Relaxed structures: Fm-3m Pt(111) on Fm-3m YH2(111)

7 cells of Pt(111) on 4 of YH2(111), with [12-3] along [10-1]; the film is strained by −0.3% and −0.3% in the plane and +0.6% along its normal. The learned potential PET-MAD placed the film on the substrate, for up to three pairs of terminations. DFT then relaxed up to 6 Å on each side of the interface, with the rest of the substrate held and the rest of the film rigid, and the same atoms of each slab alone.

The interface (H32Pt42Y16), relaxed in r2SCAN+rVV10:
90
Lattice="7.342 0 0 -3.671 6.3584 0 0 0 38.4" pbc="T T F"
H -0.007 2.123 7.368
H 3.664 2.123 7.368
H -1.843 5.302 7.368
H 1.828 5.302 7.368
Y 1.827 3.175 8.297
Y 5.498 3.175 8.297
Y -0.009 6.354 8.297
Y 3.662 6.354 8.297
H 1.821 1.056 8.978
H 5.492 1.056 8.978
H -0.014 4.236 8.978
H 3.657 4.236 8.978
H 1.827 3.178 10.492
H 5.498 3.178 10.492
H -0.009 6.357 10.492
H 3.662 6.357 10.492
Y 1.827 1.057 11.264
Y 5.498 1.057 11.264
Y -0.009 4.236 11.264
Y 3.662 4.236 11.264
H -0.008 2.118 12.008
H 3.663 2.118 12.008
H -1.843 5.298 12.008
H 1.827 5.298 12.008
H 5.498 1.047 13.439
H 1.837 1.063 13.476
H 0.01 4.224 13.465
H 3.661 4.228 13.459
Y -1.832 5.286 14.225
Y -0.036 2.092 14.265
Y 3.694 2.118 14.282
Y 1.833 5.305 14.268
H 1.816 3.155 14.838
H -3.647 6.336 14.845
H -1.836 3.195 14.862
H -0.008 6.353 14.866
H 5.58 1.084 15.69
H 3.609 4.211 15.846
H -0.019 4.23 15.905
H 1.859 1.031 15.977
H -1.877 5.242 16.423
H 0.015 2.081 16.502
H 3.75 2.091 16.529
H 1.786 5.338 16.493
Y 1.852 3.175 17.128
Y -1.736 3.199 17.19
Y -0.121 6.315 17.175
Y 3.673 6.27 17.15
Pt 0.279 3.743 19.402
Pt 2.953 4.568 19.415
Pt -1.823 5.49 19.411
Pt 2.415 1.801 19.482
Pt 4.573 0.063 19.644
Pt -0.212 1.039 19.587
Pt 4.991 2.769 19.746
Pt 1.874 3.37 21.842
Pt 1.355 0.642 21.874
Pt -0.737 2.488 21.942
Pt 4.485 4.297 21.914
Pt -0.22 5.179 21.874
Pt 2.434 6.088 21.916
Pt 3.951 1.526 21.957
Pt 2.918 0.324 24.194
Pt 5.548 1.24 24.208
Pt 0.834 2.151 24.179
Pt 3.44 3.061 24.191
Pt -1.269 3.973 24.198
Pt 1.352 4.869 24.172
Pt 3.976 5.785 24.19
Pt 4.491 0.025 26.446
Pt -0.229 0.933 26.446
Pt 2.393 1.842 26.446
Pt 5.015 2.75 26.446
Pt 0.295 3.659 26.446
Pt 2.918 4.567 26.446
Pt -1.802 5.475 26.446
Pt 1.344 0.63 28.706
Pt 3.966 1.538 28.706
Pt -0.753 2.446 28.706
Pt 1.869 3.355 28.706
Pt 4.491 4.263 28.706
Pt -0.229 5.171 28.706
Pt 2.393 6.08 28.706
Pt 2.916 0.33 31.006
Pt 5.538 1.238 31.006
Pt 0.818 2.146 31.006
Pt 3.441 3.055 31.006
Pt -1.279 3.963 31.006
Pt 1.343 4.872 31.006
Pt 3.965 5.78 31.006

The strained slab of Fm-3m Pt(111) alone (Pt42), relaxed in r2SCAN+rVV10:
42
Lattice="7.342 0 0 -3.671 6.3584 0 0 0 25.6" pbc="T T F"
Pt 4.507 0.01 7.11
Pt -0.213 0.919 7.11
Pt 2.409 1.827 7.11
Pt 5.032 2.735 7.11
Pt 0.312 3.644 7.11
Pt 2.934 4.552 7.11
Pt -1.786 5.46 7.11
Pt 1.36 0.613 9.41
Pt 3.982 1.522 9.41
Pt -0.738 2.43 9.41
Pt 1.884 3.338 9.41
Pt 4.506 4.247 9.41
Pt -0.214 5.155 9.41
Pt 2.408 6.063 9.41
Pt 2.932 0.31 11.671
Pt 5.554 1.218 11.671
Pt 0.834 2.126 11.671
Pt 3.456 3.035 11.671
Pt -1.264 3.943 11.671
Pt 1.359 4.851 11.671
Pt 3.981 5.76 11.671
Pt 4.507 0.006 13.93
Pt -0.213 0.914 13.93
Pt 2.41 1.823 13.93
Pt 5.032 2.731 13.93
Pt 0.312 3.639 13.93
Pt 2.934 4.548 13.93
Pt -1.786 5.456 13.93
Pt 1.361 0.611 16.19
Pt 3.983 1.519 16.19
Pt -0.737 2.427 16.19
Pt 1.885 3.336 16.19
Pt 4.507 4.244 16.19
Pt -0.213 5.152 16.19
Pt 2.41 6.061 16.19
Pt 2.933 0.311 18.49
Pt 5.555 1.219 18.49
Pt 0.835 2.127 18.49
Pt 3.457 3.036 18.49
Pt -1.263 3.944 18.49
Pt 1.359 4.852 18.49
Pt 3.981 5.761 18.49
